Relaxed surfaces of CaCO3 (C2221)

Miller indices refer to the conventional cell with roughly a = 8.3 Å, b = 6.3 Å, c = 3.7 Å. A slab's termination, or an adsorbate's site, needn't be the most stable one. Unless it was free, the lattice is the bulk crystal's, which may come from another functional.

A (311) slab (10 C, 10 Ca and 30 O atoms), relaxed in r2SCAN with the first 20 atoms held:
50
Lattice="6.5169 0 0 -0.8055 7.1862 0 0 0 25.7283" pbc="T T F"
C 4.028 3.865 10.935
O 2.699 4.015 11.026
O 3.855 1.075 11.772
O 0.026 2.669 11.807
Ca 2.379 6.082 11.948
O 4.485 3.649 12.319
O 0.02 4.848 12.304
O 0.292 7.059 12.492
C 5.925 3.544 12.614
Ca 2.126 2.416 12.675
C -0.351 6.043 13.083
O 4.836 6.193 13.175
O 5.993 3.253 13.921
O 2.164 4.847 13.956
Ca 5.322 1.074 14.096
O 0.106 5.827 14.468
O 2.157 7.027 14.453
O 3.236 2.051 14.64
Ca 4.263 4.594 14.824
C 1.546 5.722 14.763
O 1.501 2.179 6.5
C 0.978 2.923 7.353
O -0.261 3.062 7.637
O 1.647 6.821 7.68
Ca 3.354 1.828 7.949
O 1.848 3.593 8.163
O -0.507 6.968 8.347
C 0.691 6.608 8.503
Ca 3.127 5.343 8.762
O 1.003 5.968 9.636
O 4.21 0.425 9.673
Ca 0.106 3.857 9.822
O 4.45 2.993 10.001
O 2.274 1.407 10.225
C 3.453 1.048 10.533
O 4.556 5.168 10.513
Ca 6.343 0.085 10.609
C 2.552 1.006 15.036
O 1.41 1.135 15.537
O 1.634 5.431 16.04
O 4.381 6.879 15.991
O 6.002 2.467 16.705
Ca 1.712 3.261 16.809
O 3.42 0.678 17.009
O 4.204 3.792 16.991
C 4.573 0.137 17.111
C 5.457 3.519 17.184
Ca -0.133 6.606 17.155
O -0.275 4.373 17.775
O 4.401 7.18 18.189

A (010) slab (8 C, 8 Ca and 24 O atoms), relaxed in r2SCAN with the first 16 atoms held:
40
Lattice="3.7324 0 0 0 8.7062 0 0 0 27.407" pbc="T T F"
C 0.933 4.353 11.479
O 2.178 0.944 12.111
O 3.42 7.762 12.111
O 0.312 3.409 12.2
O 1.554 5.297 12.2
C 2.799 0 12.831
O 0 0.735 13.703
Ca 1.866 2.668 13.703
Ca 0 6.038 13.703
O 1.866 7.971 13.703
C 0.933 0 14.576
O 3.42 3.409 15.207
O 2.178 5.297 15.207
O 1.554 0.944 15.296
O 0.312 7.762 15.296
C 2.799 4.353 15.928
O 0.094 0.805 7.514
Ca 1.654 2.541 8.064
C 0.495 0.063 8.471
O 2.294 4.874 8.838
O 0.048 7.618 8.775
O 3.506 3.025 9.228
O 1.453 0.544 9.262
C 2.884 4.138 9.734
Ca 1.972 6.821 10.148
O 0.063 4.998 10.523
O 1.92 3.531 10.689
Ca 0.292 1.517 10.971
Ca 2.158 7.189 16.436
O 0.054 5.175 16.718
O 1.929 3.708 16.884
Ca 0.106 1.886 17.259
C 1.018 4.568 17.673
O 3.319 8.162 18.145
O 1.639 5.681 18.179
O 1.915 1.088 18.632
O 0.428 3.832 18.569
C 2.361 8.643 18.936
Ca 3.521 6.166 19.343
O 1.961 7.901 19.893

A (311) slab (10 C, 10 Ca and 30 O atoms), relaxed in r2SCAN with the first 20 atoms held:
50
Lattice="6.5169 0 0 -0.8055 7.1862 0 0 0 25.9039" pbc="T T F"
C 4.028 3.865 10.935
O 2.699 4.015 11.026
O 3.855 1.075 11.772
O 0.026 2.669 11.807
Ca 2.379 6.082 11.948
O 4.485 3.649 12.319
O 0.02 4.848 12.304
O 0.292 7.059 12.492
C 5.925 3.544 12.614
Ca 2.126 2.416 12.675
C -0.351 6.043 13.083
O 4.836 6.193 13.175
O 5.993 3.253 13.921
O 2.164 4.847 13.956
Ca 5.322 1.074 14.096
O 0.106 5.827 14.468
O 2.157 7.027 14.453
O 3.236 2.051 14.64
Ca 4.263 4.594 14.824
C 1.546 5.722 14.763
O 1.168 5.965 7.141
O 2.276 1.502 7.301
C 1.532 2.254 7.951
O 5.599 5.957 8.04
C 0.377 5.967 8.089
O 1.87 3.476 8.177
O 0.389 1.855 8.431
Ca 3.134 5.436 8.412
O 0.875 5.919 9.355
O 4.04 0.305 9.697
Ca 0.006 3.807 9.677
Ca 6.45 0.211 10.027
O 4.473 2.958 10.096
O 2.144 1.317 10.432
C 3.353 0.977 10.529
O 4.536 5.136 10.534
C 2.54 1.013 14.93
O 1.464 1.112 15.58
Ca 0.779 3.434 15.812
O 1.672 5.502 16.076
O 4.85 0.481 16.335
O 5.24 3.677 16.935
C 4.035 7.056 17.434
Ca 1.524 0.012 17.615
O 0.256 2.238 17.717
C 5.658 2.844 17.903
O 5.121 6.466 17.882
O 2.973 6.879 18.152
Ca 3.976 4.779 18.865
O 4.968 2.763 18.953
